Relaxed point defects in La3Al5O12 (Ia-3d)

Each is one defect in a periodic cell, named by the atoms that it adds and removes. Nearby atoms may have rearranged, and its site needn't be the most stable one. Unless it was free, the lattice is the bulk crystal's, which may come from another functional.

One interstitial B atom (Al20BLa12O48, charge +3), loosely relaxed in r2SCAN:
81
Lattice="6.2002 6.2002 -6.2002 6.2002 6.2002 6.2002 6.2002 -6.2002 -6.2002" pbc="T T T"
O 11.682 0.94 -10.182
B 10.653 1.89 -9.79
Al 10.824 -0.282 -9.119
O 11.065 3.184 -9.051
O 13.74 2.555 -8.906
O 9.776 1.195 -8.823
Al 12.445 2.987 -7.78
O 8.726 3.573 -7.458
O 8.041 -0.413 -6.775
O 11.856 1.755 -6.668
O 12.893 4.341 -6.716
O 6.75 -4.358 -6.617
Al 9.354 -1.521 -6.242
La 15.494 4.628 -6.21
Al 9.288 4.695 -6.175
Al 12.386 6.165 -6.233
La 9.275 1.563 -6.134
O 6.758 1.853 -5.773
O 10.599 -0.399 -5.663
O 14.226 6.586 -5.659
O 7.997 5.846 -5.645
O 8.844 -2.64 -4.943
O 14.945 2.655 -4.941
O 9.841 3.552 -4.929
La 6.53 -2.871 -4.75
La 12.395 3.094 -4.686
Al 6.242 3.143 -4.633
O 6.659 -0.508 -4.388
O 12.834 0.583 -4.407
O 11.957 5.626 -4.402
O 8.884 1.299 -3.65
O 15.888 4.857 -3.669
O 9.725 7.476 -3.667
O 4.953 2.566 -3.529
O 7.514 3.674 -3.501
O 13.654 8.795 -3.487
La 4.685 0.166 -3.17
Al 7.779 0.022 -3.079
La 10.849 -0.007 -3.149
Al 9.326 3.12 -3.1
Al 15.474 3.093 -3.107
La 7.756 6.225 -3.109
Al 10.84 6.198 -3.117
La 13.889 6.158 -3.137
Al 9.35 9.294 -3.085
O 11.117 2.544 -2.702
O 13.66 3.657 -2.697
O 8.888 -1.27 -2.548
O 2.683 1.316 -2.549
O 9.711 4.941 -2.53
O 6.628 0.558 -1.83
O 5.844 5.508 -1.776
O 11.978 6.774 -1.849
Al 12.379 3.101 -1.585
La 6.277 3.06 -1.518
La 12.317 9.284 -1.514
O 3.681 3.553 -1.307
O 9.872 8.87 -1.274
O 8.815 2.665 -1.206
O 4.366 -0.436 -0.617
O 8.057 6.589 -0.579
O 10.644 0.407 -0.521
O 11.845 4.402 -0.459
Al 9.324 1.475 -0.003
La 3.179 1.562 -0.021
La 9.338 4.66 -0.029
Al 6.235 6.172 0.022
Al 12.403 6.247 -0.047
Al 9.303 7.739 -0.012
O 5.656 1.804 0.444
O 6.792 4.364 0.468
O 10.601 6.634 0.536
O 11.907 10.678 0.483
O 9.898 2.469 1.465
Al 6.173 3.103 1.558
O 8.915 5.014 2.515
O 4.92 3.655 2.691
Al 7.759 6.282 3.055
Al 9.007 3.377 3.187
O 6.667 5.637 4.3
Al 6.277 6.196 5.991

One interstitial B atom (Al20BLa12O48, charge +1), loosely relaxed in r2SCAN:
81
Lattice="6.2002 6.2002 -6.2002 6.2002 6.2002 6.2002 6.2002 -6.2002 -6.2002" pbc="T T T"
O 11.789 0.324 -10.64
Al 10.852 0.132 -9.052
O 13.628 2.492 -8.903
O 9.67 1.315 -8.651
Al 12.379 3.08 -7.755
O 8.722 3.547 -7.467
O 8.01 -0.389 -6.761
O 12.913 4.392 -6.655
O 6.751 -4.342 -6.632
O 11.823 1.851 -6.597
La 15.343 4.663 -6.369
Al 9.283 -1.526 -6.215
Al 12.44 0.045 -6.156
Al 9.289 4.666 -6.206
La 9.261 1.593 -6.129
O 6.726 1.898 -5.731
O 7.942 5.769 -5.701
O 10.558 -0.413 -5.646
O 14.217 6.64 -5.627
O 8.735 -2.677 -4.952
O 14.983 2.721 -4.936
O 9.879 3.57 -4.918
La 12.384 3.12 -4.668
La 6.213 -3.026 -4.649
Al 6.23 3.118 -4.492
O 6.624 -0.545 -4.385
O 12.832 0.582 -4.376
B 5.288 5.008 -4.413
O 11.982 5.678 -4.373
O 16.215 5.006 -3.829
O 9.671 7.433 -3.693
O 8.938 1.222 -3.636
O 4.9 2.396 -3.473
O 7.641 3.469 -3.453
O 13.661 8.741 -3.502
La 10.841 -0.08 -3.177
La 7.725 6.008 -3.163
La 4.652 -0.013 -3.079
Al 7.743 0.009 -3.103
Al 10.839 6.214 -3.097
La 13.958 6.203 -3.127
Al 9.273 9.235 -3.121
Al 9.376 3.055 -3.029
O 4.912 -2.56 -2.676
O 11.169 2.545 -2.678
O 13.728 3.691 -2.707
O 8.826 -1.323 -2.588
O 2.643 1.264 -2.533
O 9.757 4.918 -2.519
O 6.642 0.562 -1.813
O 11.997 6.789 -1.846
O 5.812 5.758 -1.701
Al 12.43 3.145 -1.574
La 6.198 3.164 -1.541
La 12.379 9.293 -1.53
O 3.64 3.58 -1.33
O 9.833 8.852 -1.313
O 8.792 2.674 -1.227
O 10.567 0.435 -0.622
O 4.358 -0.397 -0.542
O 8.042 6.631 -0.517
O 11.875 4.402 -0.442
Al 12.398 0.112 -0.205
Al 6.181 0.037 0
Al 9.325 1.548 0.033
La 3.112 1.569 -0.004
La 9.302 4.653 0.014
Al 12.388 6.228 -0.002
Al 9.319 7.755 0.001
O 5.634 1.845 0.406
O 11.633 10.66 0.412
O 6.753 4.39 0.464
O 10.594 6.629 0.542
O 9.876 2.655 1.324
Al 6.198 3.093 1.556
O 8.875 4.918 2.541
O 4.901 3.606 2.675
Al 9.276 3.126 3.119
Al 7.755 6.193 3.07
Al 9.31 9.197 3.085
O 6.619 5.644 4.331

One interstitial B atom (Al20BLa12O48, charge +2, atomic moments summing to 0.6 μB), loosely relaxed in r2SCAN:
81
Lattice="6.2002 6.2002 -6.2002 6.2002 6.2002 6.2002 6.2002 -6.2002 -6.2002" pbc="T T T"
O 11.812 0.297 -10.591
O 10.03 -1.164 -10.005
Al 10.862 0.171 -8.995
O 13.637 2.495 -8.908
O 9.662 1.332 -8.642
Al 12.378 3.082 -7.762
O 8.71 3.557 -7.464
O 8.016 -0.408 -6.776
O 12.918 4.384 -6.658
O 6.754 -4.319 -6.636
O 11.824 1.836 -6.62
La 15.32 4.648 -6.393
Al 9.29 -1.531 -6.222
Al 9.271 4.672 -6.195
La 9.255 1.581 -6.143
O 6.741 1.839 -5.774
O 7.934 5.795 -5.693
O 10.565 -0.415 -5.649
O 14.225 6.629 -5.637
O 8.748 -2.673 -4.948
O 14.991 2.725 -4.933
O 9.85 3.565 -4.911
La 6.226 -2.988 -4.662
La 12.373 3.112 -4.665
Al 6.224 2.991 -4.545
O 6.624 -0.546 -4.387
O 12.826 0.576 -4.376
B 5.171 5.082 -4.42
O 11.99 5.659 -4.379
O 9.704 7.452 -3.686
O 8.896 1.257 -3.645
O 4.906 2.44 -3.48
O 7.544 3.555 -3.5
O 13.66 8.739 -3.497
La 10.828 -0.034 -3.173
La 4.651 -0.037 -3.075
Al 7.741 0.011 -3.106
Al 9.338 3.081 -3.063
La 7.781 6.124 -3.106
Al 10.856 6.206 -3.107
La 13.95 6.206 -3.124
Al 9.298 9.257 -3.133
O 4.913 -2.562 -2.686
O 11.151 2.553 -2.683
O 13.727 3.685 -2.718
O 8.836 -1.31 -2.589
O 2.645 1.245 -2.535
O 9.739 4.93 -2.53
O 12.001 6.782 -1.855
O 6.634 0.557 -1.816
O 5.833 5.722 -1.709
Al 12.422 3.154 -1.586
La 6.215 3.132 -1.524
La 12.389 9.284 -1.547
O 8.783 2.67 -1.252
O 3.641 3.568 -1.337
O 9.846 8.859 -1.31
O 10.599 0.393 -0.572
O 4.356 -0.408 -0.536
O 11.866 4.41 -0.455
O 8.045 6.634 -0.528
Al 12.452 0.147 -0.219
Al 6.179 0.028 0.002
Al 9.331 1.541 0.019
La 3.123 1.571 0.002
La 9.313 4.648 0.019
Al 12.393 6.213 -0.023
Al 9.327 7.754 0.003
Al 6.241 6.226 0.051
O 5.637 1.835 0.421
O 6.763 4.383 0.462
O 10.599 6.63 0.546
O 11.674 10.565 0.579
O 9.883 2.642 1.313
Al 6.201 3.095 1.559
O 8.867 4.91 2.539
O 4.913 3.631 2.681
Al 9.274 3.129 3.116
Al 7.745 6.181 3.069
Al 9.286 9.169 3.099
O 6.606 5.631 4.339

One interstitial S atom (Al20La12O48S, charge -2), loosely relaxed in r2SCAN:
81
Lattice="6.2002 6.2002 -6.2002 6.2002 6.2002 6.2002 6.2002 -6.2002 -6.2002" pbc="T T T"
S 11.687 0.899 -10.649
Al 10.785 -0.31 -9.08
O 13.71 2.585 -8.836
O 9.651 1.199 -8.605
O 11.945 -0.367 -7.719
Al 12.407 3.121 -7.746
O 8.787 3.564 -7.495
O 6.821 -4.308 -6.689
O 7.997 -0.39 -6.704
O 12.957 4.443 -6.644
O 11.853 1.934 -6.541
Al 9.314 -1.485 -6.181
La 9.285 1.612 -6.161
Al 9.343 4.683 -6.222
La 15.525 4.708 -6.177
Al 12.441 0.095 -6.096
O 6.709 1.931 -5.759
O 8.037 5.782 -5.703
O 10.543 -0.368 -5.551
O 14.239 6.67 -5.644
O 9.948 3.587 -4.957
O 8.792 -2.627 -4.913
O 14.92 2.686 -4.936
La 6.386 -2.809 -4.654
La 12.4 3.207 -4.644
Al 6.138 3.313 -4.567
O 6.65 -0.406 -4.36
O 12.848 0.635 -4.361
O 11.946 5.733 -4.389
O 9.669 7.492 -3.658
O 8.98 1.247 -3.645
O 7.685 3.457 -3.583
O 15.671 4.883 -3.648
O 4.846 2.395 -3.543
O 5.748 4.658 -3.455
O 13.675 8.771 -3.515
Al 3.127 -3.095 -3.099
La 10.86 -0.035 -3.129
La 4.661 0.075 -3.083
Al 7.785 0.08 -3.064
Al 9.365 3.091 -3.082
Al 15.455 3.089 -3.112
La 7.647 6.091 -3.061
Al 10.809 6.246 -3.102
La 13.913 6.27 -3.088
Al 9.302 9.29 -3.052
O 4.947 -2.537 -2.694
O 11.132 2.583 -2.682
O 13.643 3.673 -2.662
O 8.849 -1.268 -2.55
O 2.653 1.317 -2.514
O 9.737 4.948 -2.544
O 6.657 0.62 -1.807
O 11.931 6.806 -1.818
Al 12.382 3.147 -1.554
La 6.235 3.228 -1.618
La 12.425 9.299 -1.543
O 8.782 2.718 -1.27
O 3.658 3.618 -1.279
O 9.867 8.909 -1.26
O 10.527 0.474 -0.749
O 4.391 -0.363 -0.572
O 8.046 6.669 -0.515
O 11.839 4.448 -0.446
Al 6.221 0.071 -0.017
La 3.11 1.592 0.016
Al 9.325 1.593 0
La 9.305 4.68 0.014
Al 12.381 6.324 0.008
Al 9.317 7.788 0.008
O 11.813 10.64 0.229
O 5.643 1.876 0.403
O 6.771 4.426 0.491
O 10.584 6.657 0.555
O 9.712 2.776 1.28
Al 6.212 3.121 1.546
O 8.903 4.986 2.554
O 4.92 3.635 2.681
Al 7.779 6.25 3.072
O 6.671 5.666 4.308
Al 6.27 6.225 6.013

One interstitial S atom (Al20La12O48S), loosely relaxed in r2SCAN:
81
Lattice="6.2002 6.2002 -6.2002 6.2002 6.2002 6.2002 6.2002 -6.2002 -6.2002" pbc="T T T"
O 11.971 0.589 -10.583
Al 10.839 0.079 -9.327
O 13.688 2.564 -8.928
O 9.701 1.319 -8.727
Al 12.415 3.144 -7.819
O 8.688 3.832 -7.527
O 7.959 -0.398 -6.801
O 11.726 1.885 -6.819
O 6.74 -4.431 -6.658
O 12.99 4.388 -6.667
O 10.663 5.735 -6.625
Al 12.249 0.023 -6.396
Al 9.205 -1.56 -6.282
La 15.468 4.675 -6.267
La 9.272 1.56 -6.19
Al 9.341 4.698 -6.087
Al 6.152 6.138 -6.125
O 10.466 -0.432 -5.836
O 6.73 1.799 -5.723
O 14.195 6.642 -5.653
O 8.021 5.775 -5.564
O 8.713 -2.652 -4.962
O 15.055 2.816 -4.925
O 9.83 3.502 -4.901
O 12.284 0.761 -4.755
La 6.209 -3.11 -4.714
La 12.341 3.177 -4.698
Al 6.166 3.07 -4.592
O 6.636 -0.57 -4.401
O 11.968 5.652 -4.341
O 15.909 5.054 -3.684
O 8.904 1.263 -3.65
O 9.732 7.478 -3.637
O 4.859 2.543 -3.464
O 7.456 3.612 -3.492
O 13.631 8.772 -3.457
Al 15.546 3.354 -3.162
Al 9.268 -3.076 -3.135
La 4.642 0.002 -3.131
Al 7.761 -0.001 -3.129
Al 9.284 3.08 -3.074
La 7.748 6.223 -3.094
Al 10.818 6.176 -3.08
La 13.904 6.248 -3.105
La 10.924 0.002 -3.038
O 4.953 -2.538 -2.744
O 11.096 2.59 -2.68
O 13.712 3.725 -2.686
O 8.883 -1.271 -2.57
O 9.676 4.922 -2.544
O 2.721 0.679 -2.045
O 5.744 5.618 -1.905
O 6.625 0.557 -1.848
O 11.923 6.714 -1.799
Al 12.43 3.057 -1.594
La 6.192 3.085 -1.521
La 12.191 9.145 -1.467
O 8.715 2.681 -1.269
O 3.592 3.503 -1.339
O 9.783 8.852 -1.283
O 10.559 0.425 -0.55
O 7.948 6.666 -0.555
O 11.838 4.347 -0.453
Al 6.213 0.012 -0.001
Al 9.282 1.54 -0.03
La 9.223 4.653 0.044
Al 12.377 6.153 -0.002
Al 9.238 7.766 0.047
La 3.144 1.554 0.066
O 6.693 4.422 0.435
O 5.668 1.84 0.451
O 10.536 6.624 0.55
O 11.747 10.532 0.558
O 9.869 2.599 1.243
Al 6.183 3.135 1.579
O 8.995 4.705 2.496
S 7.401 7.043 2.52
O 4.88 3.662 2.672
Al 9.39 3.011 3.007
Al 8.03 5.348 3.857
O 6.446 5.303 4.618

One interstitial S atom (Al20La12O48S, charge +2), loosely relaxed in r2SCAN:
81
Lattice="6.2002 6.2002 -6.2002 6.2002 6.2002 6.2002 6.2002 -6.2002 -6.2002" pbc="T T T"
O 11.943 0.582 -10.592
Al 10.807 0.02 -9.374
Al 9.419 2.958 -9.417
O 13.679 2.596 -8.911
O 9.721 1.283 -8.735
Al 12.416 3.221 -7.818
O 8.667 3.869 -7.44
O 7.972 -0.385 -6.777
O 11.677 2.018 -6.768
O 6.713 -4.418 -6.626
Al 12.159 0.315 -6.566
O 12.981 4.431 -6.642
Al 9.254 -1.513 -6.259
Al 6.191 -0.017 -6.184
La 9.182 1.621 -6.189
La 15.448 4.657 -6.204
Al 18.512 6.177 -6.128
Al 9.368 4.74 -6.033
O 10.536 -0.357 -5.847
O 6.722 1.811 -5.698
O 8.022 5.812 -5.592
O 14.186 6.647 -5.628
O 8.751 -2.617 -4.951
O 14.91 2.624 -4.854
O 9.843 3.522 -4.87
O 12.535 0.708 -4.783
La 6.231 -3.089 -4.687
La 12.332 3.214 -4.668
Al 6.157 3.088 -4.573
O 6.623 -0.553 -4.388
O 11.973 5.679 -4.343
O 8.896 1.274 -3.668
O 15.869 4.968 -3.693
O 9.728 7.501 -3.649
O 7.448 3.628 -3.475
O 4.869 2.552 -3.433
O 13.663 8.718 -3.37
La 7.75 6.22 -3.151
Al 9.259 -3.063 -3.116
La 4.637 0.039 -3.124
Al 7.744 0.023 -3.111
La 10.883 -0.003 -3.051
Al 9.278 3.073 -3.078
Al 15.499 3.241 -3.133
Al 10.824 6.215 -3.083
La 13.908 6.221 -3.063
O 4.944 -2.537 -2.744
O 11.115 2.532 -2.677
O 13.684 3.599 -2.687
O 8.88 -1.241 -2.553
O 9.711 4.922 -2.553
O 2.609 0.779 -2.224
O 5.727 5.638 -1.916
O 6.615 0.613 -1.837
O 11.925 6.743 -1.787
Al 12.408 3.046 -1.562
La 6.176 3.145 -1.513
La 12.175 9.192 -1.42
O 8.699 2.69 -1.278
O 3.606 3.539 -1.326
O 9.762 8.872 -1.252
O 7.892 6.68 -0.709
O 10.517 0.401 -0.569
O 11.851 4.367 -0.461
O 4.445 -0.393 -0.438
La 9.43 4.654 -0.086
Al 6.221 0.05 -0.001
Al 9.257 1.531 -0.037
La 3.094 1.581 0.006
Al 9.193 7.73 0.01
O 5.704 1.932 0.452
O 10.533 6.644 0.535
O 11.748 10.545 0.559
O 6.894 4.531 0.841
O 9.871 2.616 1.209
Al 6.191 3.041 1.722
S 7.477 5.832 1.787
O 9.043 4.666 2.575
O 4.882 3.665 2.719
Al 8.067 5.367 3.995
O 6.431 5.433 4.596

One interstitial S atom (Al20La12O48S, charge +4), loosely relaxed in r2SCAN:
81
Lattice="6.2002 6.2002 -6.2002 6.2002 6.2002 6.2002 6.2002 -6.2002 -6.2002" pbc="T T T"
O 11.267 0.08 -10.349
S 10.937 1.471 -9.904
Al 10.797 -1.468 -8.998
O 9.819 1.424 -8.877
O 13.693 2.583 -8.892
Al 12.385 3.145 -7.782
O 9.896 -2.454 -7.636
O 8.707 3.62 -7.359
O 8.021 -0.353 -6.79
O 11.828 1.817 -6.734
O 12.937 4.395 -6.633
O 6.659 -4.369 -6.499
Al 9.336 -1.446 -6.263
La 15.468 4.595 -6.204
Al 12.394 6.181 -6.18
La 9.278 1.603 -6.098
Al 9.309 4.752 -6.12
O 6.763 1.88 -5.756
O 10.599 -0.361 -5.69
O 14.252 6.633 -5.694
O 8.01 5.898 -5.629
O 8.856 -2.595 -4.994
O 14.877 2.569 -4.941
O 9.891 3.595 -4.906
La 6.529 -2.728 -4.658
La 12.338 3.105 -4.682
Al 6.361 3.227 -4.674
O 12.824 0.599 -4.455
O 6.66 -0.407 -4.397
O 11.972 5.668 -4.362
O 15.521 4.745 -3.724
O 9.691 7.503 -3.679
O 8.893 1.322 -3.644
O 5.05 3.045 -3.465
O 7.608 3.712 -3.515
O 13.803 8.873 -3.493
La 10.865 -0.041 -3.182
Al 15.139 3.022 -3.157
Al 7.796 0.045 -3.09
La 4.685 0.127 -3.115
Al 9.373 3.167 -3.11
La 7.712 6.238 -3.074
Al 10.819 6.239 -3.103
La 13.885 6.254 -3.135
Al 9.35 9.296 -3.079
Al 2.969 -2.721 -2.853
O 4.864 -2.39 -2.702
O 11.076 2.524 -2.679
O 8.861 -1.284 -2.591
O 13.52 3.584 -2.617
O 2.681 1.318 -2.536
O 9.703 4.984 -2.509
O 6.647 0.554 -1.824
O 5.846 5.411 -1.779
O 11.955 6.814 -1.835
Al 12.271 3.068 -1.499
La 12.341 9.298 -1.531
La 6.517 2.955 -1.442
O 9.853 8.871 -1.279
O 8.886 2.685 -1.206
O 10.65 0.299 -0.677
O 8.042 6.574 -0.613
O 4.375 -0.36 -0.548
O 11.802 4.431 -0.416
Al 9.38 1.383 -0.155
La 3.174 1.619 -0.003
La 9.346 4.701 0.007
Al 6.212 6.184 -0.033
Al 12.381 6.303 -0.04
Al 9.276 7.727 -0.039
O 11.981 10.661 0.38
O 5.682 1.827 0.482
O 6.83 4.368 0.468
O 10.589 6.679 0.575
O 10.18 2.212 1.303
Al 6.243 3.129 1.587
O 8.928 5.037 2.495
O 4.943 3.641 2.687
Al 7.757 6.288 2.993
O 6.706 5.654 4.252
Al 6.303 6.164 5.932

One interstitial S atom (Al20La12O48S, charge -1, atomic moments summing to 0.8 μB), loosely relaxed in r2SCAN:
81
Lattice="6.2002 6.2002 -6.2002 6.2002 6.2002 6.2002 6.2002 -6.2002 -6.2002" pbc="T T T"
S 11.638 0.786 -10.673
Al 9.343 3.107 -9.287
Al 10.735 -0.29 -8.989
O 13.698 2.562 -8.85
O 9.661 1.196 -8.579
O 11.946 -0.452 -7.707
Al 12.408 3.118 -7.74
O 8.789 3.559 -7.497
O 6.79 -4.323 -6.668
O 7.988 -0.392 -6.704
O 11.854 1.909 -6.558
O 12.957 4.433 -6.641
Al 9.298 -1.488 -6.166
Al 9.332 4.687 -6.226
La 15.53 4.699 -6.188
Al 12.433 0.081 -6.087
La 9.27 1.599 -6.145
O 6.717 1.941 -5.749
O 8.021 5.788 -5.711
O 14.243 6.66 -5.647
O 10.534 -0.371 -5.547
O 8.769 -2.636 -4.905
O 14.928 2.696 -4.929
O 9.901 3.59 -4.939
La 6.36 -2.837 -4.649
La 12.387 3.189 -4.642
Al 6.154 3.359 -4.609
O 6.65 -0.436 -4.359
O 12.851 0.637 -4.366
O 11.949 5.722 -4.389
O 5.812 4.914 -3.664
O 9.686 7.494 -3.666
O 8.954 1.266 -3.632
O 15.691 4.878 -3.588
O 4.884 2.533 -3.524
O 7.622 3.488 -3.519
O 13.71 8.771 -3.54
La 10.856 -0.03 -3.133
La 4.668 0.099 -3.092
Al 7.783 0.068 -3.063
Al 9.338 3.101 -3.073
Al 15.44 3.1 -3.097
Al 10.819 6.239 -3.103
La 13.916 6.259 -3.096
Al 9.307 9.297 -3.059
La 7.699 6.167 -3
O 4.956 -2.537 -2.696
O 11.112 2.593 -2.676
O 13.631 3.658 -2.655
O 8.849 -1.275 -2.549
O 2.674 1.318 -2.528
O 9.725 4.961 -2.531
O 6.649 0.617 -1.812
O 11.938 6.797 -1.817
La 6.223 3.211 -1.58
La 12.424 9.28 -1.566
Al 12.365 3.141 -1.545
O 3.657 3.606 -1.253
O 9.854 8.897 -1.269
O 8.755 2.734 -1.248
O 10.527 0.479 -0.766
O 4.389 -0.365 -0.574
O 8.046 6.661 -0.512
O 11.83 4.441 -0.428
Al 6.22 0.056 -0.018
La 3.112 1.587 0.019
Al 9.318 1.582 -0.019
La 9.311 4.683 0.032
Al 12.383 6.316 0.012
Al 9.314 7.789 0.014
O 11.806 10.632 0.155
O 5.661 1.873 0.396
O 6.784 4.424 0.501
O 10.589 6.669 0.571
O 9.825 2.719 1.284
Al 6.221 3.118 1.548
O 8.932 4.976 2.537
O 4.923 3.63 2.673
Al 7.798 6.247 3.046
O 6.688 5.659 4.271
Al 6.285 6.204 5.954

One interstitial S atom (Al20La12O48S, charge +1, atomic moments summing to 0.8 μB), loosely relaxed in r2SCAN:
81
Lattice="6.2002 6.2002 -6.2002 6.2002 6.2002 6.2002 6.2002 -6.2002 -6.2002" pbc="T T T"
O 11.963 0.581 -10.594
Al 9.344 -2.843 -9.325
Al 10.835 0.068 -9.337
O 13.683 2.55 -8.914
O 9.699 1.308 -8.73
Al 12.41 3.127 -7.803
O 8.684 3.831 -7.492
O 7.974 -0.392 -6.794
O 11.742 1.877 -6.758
O 6.73 -4.427 -6.663
O 12.987 4.385 -6.661
O 10.652 5.735 -6.629
Al 12.261 0.009 -6.38
Al 9.22 -1.546 -6.252
La 9.261 1.57 -6.202
La 15.455 4.659 -6.235
Al 18.551 6.171 -6.155
Al 9.342 4.705 -6.057
O 10.479 -0.41 -5.764
O 6.725 1.808 -5.734
O 14.193 6.628 -5.659
O 8.015 5.792 -5.593
O 8.713 -2.65 -4.947
O 14.983 2.705 -4.879
O 9.818 3.499 -4.885
La 6.213 -3.11 -4.707
O 12.392 0.743 -4.702
La 12.28 3.232 -4.692
Al 6.168 3.091 -4.612
O 6.635 -0.569 -4.404
O 11.957 5.661 -4.34
O 8.88 1.263 -3.653
O 15.904 5.036 -3.706
O 9.722 7.479 -3.626
O 4.852 2.569 -3.484
O 7.45 3.629 -3.499
O 13.64 8.772 -3.467
La 4.662 0.006 -3.158
Al 9.258 -3.086 -3.124
Al 7.742 -0.003 -3.122
La 10.837 -0.023 -3.06
Al 9.273 3.079 -3.067
La 7.738 6.214 -3.101
Al 10.815 6.185 -3.07
La 13.896 6.248 -3.11
O 4.948 -2.561 -2.736
O 11.097 2.564 -2.678
O 13.706 3.728 -2.683
O 8.859 -1.276 -2.555
O 9.682 4.919 -2.541
O 2.716 0.712 -2.075
O 6.606 0.558 -1.852
O 5.727 5.627 -1.894
O 11.927 6.732 -1.798
Al 12.42 3.068 -1.586
La 6.192 3.086 -1.527
La 12.202 9.166 -1.495
O 8.709 2.669 -1.277
O 3.601 3.522 -1.319
O 9.785 8.86 -1.266
O 10.544 0.394 -0.577
O 7.953 6.642 -0.555
O 11.841 4.355 -0.45
Al 6.207 0.019 -0.009
Al 9.277 1.523 -0.044
La 9.247 4.635 0.027
Al 12.381 6.158 -0.006
Al 9.248 7.736 0.017
La 3.156 1.56 0.081
O 5.667 1.841 0.445
O 6.693 4.424 0.43
O 10.542 6.616 0.547
O 11.78 10.549 0.494
O 9.876 2.585 1.225
Al 6.184 3.136 1.572
O 9.006 4.702 2.503
S 7.479 7.102 2.504
O 4.873 3.657 2.669
Al 9.4 2.99 2.978
Al 8.121 5.306 3.911
O 6.48 5.396 4.504

One interstitial S atom (Al20La12O48S, charge +3, atomic moments summing to 0.7 μB), loosely relaxed in r2SCAN:
81
Lattice="6.2002 6.2002 -6.2002 6.2002 6.2002 6.2002 6.2002 -6.2002 -6.2002" pbc="T T T"
O 11.406 -0.041 -10.206
S 11.208 1.275 -9.454
Al 10.822 -1.528 -8.952
O 13.71 2.604 -8.922
O 9.828 1.308 -8.802
Al 12.436 3.161 -7.777
O 9.866 -2.46 -7.612
O 8.764 3.577 -7.509
O 8.019 -0.332 -6.798
O 11.847 1.832 -6.721
O 12.968 4.41 -6.621
O 6.683 -4.363 -6.531
Al 9.299 -1.445 -6.233
Al 9.297 4.717 -6.227
La 15.495 4.663 -6.211
Al 12.396 6.191 -6.186
La 9.281 1.619 -6.147
O 6.77 1.888 -5.766
O 10.584 -0.361 -5.67
O 8.007 5.868 -5.675
O 14.248 6.682 -5.673
O 8.788 -2.602 -4.987
O 14.871 2.592 -4.959
O 9.871 3.591 -4.96
La 6.361 -2.803 -4.686
La 12.331 3.112 -4.695
Al 6.35 3.224 -4.679
O 6.637 -0.449 -4.409
O 12.811 0.593 -4.442
O 11.979 5.668 -4.38
O 8.872 1.32 -3.679
O 15.563 4.743 -3.715
O 9.697 7.501 -3.684
O 7.599 3.723 -3.526
O 13.715 8.797 -3.494
O 5.057 3.003 -3.446
La 10.841 -0.004 -3.156
Al 15.14 3.014 -3.18
Al 7.779 0.032 -3.119
La 4.675 0.084 -3.104
Al 9.364 3.152 -3.133
La 7.765 6.202 -3.057
Al 10.841 6.246 -3.122
La 13.899 6.247 -3.142
O 4.935 -2.418 -2.692
O 11.085 2.523 -2.71
O 8.878 -1.252 -2.578
O 13.521 3.588 -2.648
O 9.731 4.974 -2.552
O 2.669 1.313 -2.546
O 6.642 0.533 -1.837
O 11.961 6.82 -1.847
O 5.872 5.352 -1.712
La 12.362 9.306 -1.557
Al 12.28 3.072 -1.522
La 6.555 2.918 -1.43
O 8.884 2.682 -1.266
O 9.849 8.905 -1.286
O 4.373 -0.36 -0.571
O 8.033 6.604 -0.617
O 10.649 0.422 -0.523
O 11.831 4.444 -0.458
Al 9.283 7.753 -0.051
La 3.139 1.622 0.005
Al 9.39 1.56 0.031
La 9.37 4.699 -0.016
Al 6.221 6.153 -0.003
Al 12.389 6.3 -0.044
O 11.954 10.655 0.37
O 5.639 1.822 0.46
O 6.836 4.35 0.489
O 10.596 6.701 0.567
O 9.874 2.714 1.322
Al 6.207 3.11 1.577
O 8.915 5.043 2.485
O 4.916 3.661 2.668
Al 7.748 6.267 3
Al 3.124 3.121 3.102
Al 9.221 3.348 3.072
O 6.663 5.668 4.256
Al 6.284 6.176 5.947

One interstitial Zn atom (Al20La12O48Zn, charge +2), loosely relaxed in r2SCAN:
81
Lattice="6.2002 6.2002 -6.2002 6.2002 6.2002 6.2002 6.2002 -6.2002 -6.2002" pbc="T T T"
O 12.219 0.806 -10.746
Zn 10.767 1.384 -9.778
O 13.701 2.577 -8.885
O 11.041 3.371 -8.95
Al 10.469 -0.923 -8.437
O 9.747 0.703 -8.368
Al 12.405 3.048 -7.775
O 9.897 -2.356 -7.488
O 8.75 3.56 -7.509
O 6.842 -4.274 -6.723
O 11.878 1.767 -6.663
O 12.909 4.369 -6.683
O 7.954 -0.436 -6.649
Al 6.263 -6.114 -6.253
Al 9.326 4.689 -6.235
La 15.52 4.651 -6.206
Al 12.382 6.167 -6.222
Al 9.26 -1.467 -6.051
La 9.237 1.58 -6.129
O 6.722 1.862 -5.76
O 8.083 5.834 -5.704
O 14.209 6.613 -5.657
O 10.582 -0.381 -5.619
O 14.914 2.626 -4.985
O 9.86 3.565 -4.957
O 8.802 -2.679 -4.889
La 6.423 -2.924 -4.746
La 12.363 3.099 -4.713
Al 6.198 3.154 -4.625
O 12.83 0.592 -4.381
O 11.928 5.644 -4.414
O 6.629 -0.514 -4.345
O 15.861 4.787 -3.716
O 9.703 7.487 -3.67
O 8.879 1.296 -3.644
O 4.932 2.582 -3.469
O 7.511 3.657 -3.534
O 13.696 8.789 -3.474
Al 15.403 3.036 -3.248
La 13.877 6.202 -3.157
Al 7.781 0.009 -3.076
La 10.866 0.027 -3.086
La 4.684 0.123 -3.146
Al 9.328 3.14 -3.131
La 7.69 6.2 -3.138
Al 10.815 6.214 -3.124
Al 9.328 9.282 -3.063
O 11.113 2.572 -2.717
O 13.657 3.683 -2.749
O 9.715 4.934 -2.554
O 8.9 -1.265 -2.544
O 2.689 1.356 -2.537
O 11.966 6.778 -1.858
O 6.648 0.553 -1.816
O 5.904 5.446 -1.732
Al 12.386 3.152 -1.615
La 6.391 2.996 -1.498
La 12.369 9.338 -1.515
O 8.794 2.676 -1.273
O 9.876 8.879 -1.277
O 4.389 -0.404 -0.641
O 8.052 6.589 -0.571
O 10.6 0.458 -0.538
O 11.807 4.416 -0.474
La 9.347 4.671 -0.052
Al 9.285 1.527 -0.02
La 3.15 1.574 -0.021
Al 6.261 6.18 0.044
Al 12.376 6.255 -0.029
Al 9.3 7.734 -0.047
O 5.646 1.82 0.452
O 6.81 4.355 0.488
O 10.594 6.647 0.542
O 11.877 10.648 0.454
O 9.763 2.588 1.369
Al 6.19 3.107 1.581
O 8.89 5.069 2.515
O 4.929 3.658 2.701
Al 9.12 3.411 3.095
Al 7.741 6.305 3.104
O 6.654 5.695 4.37
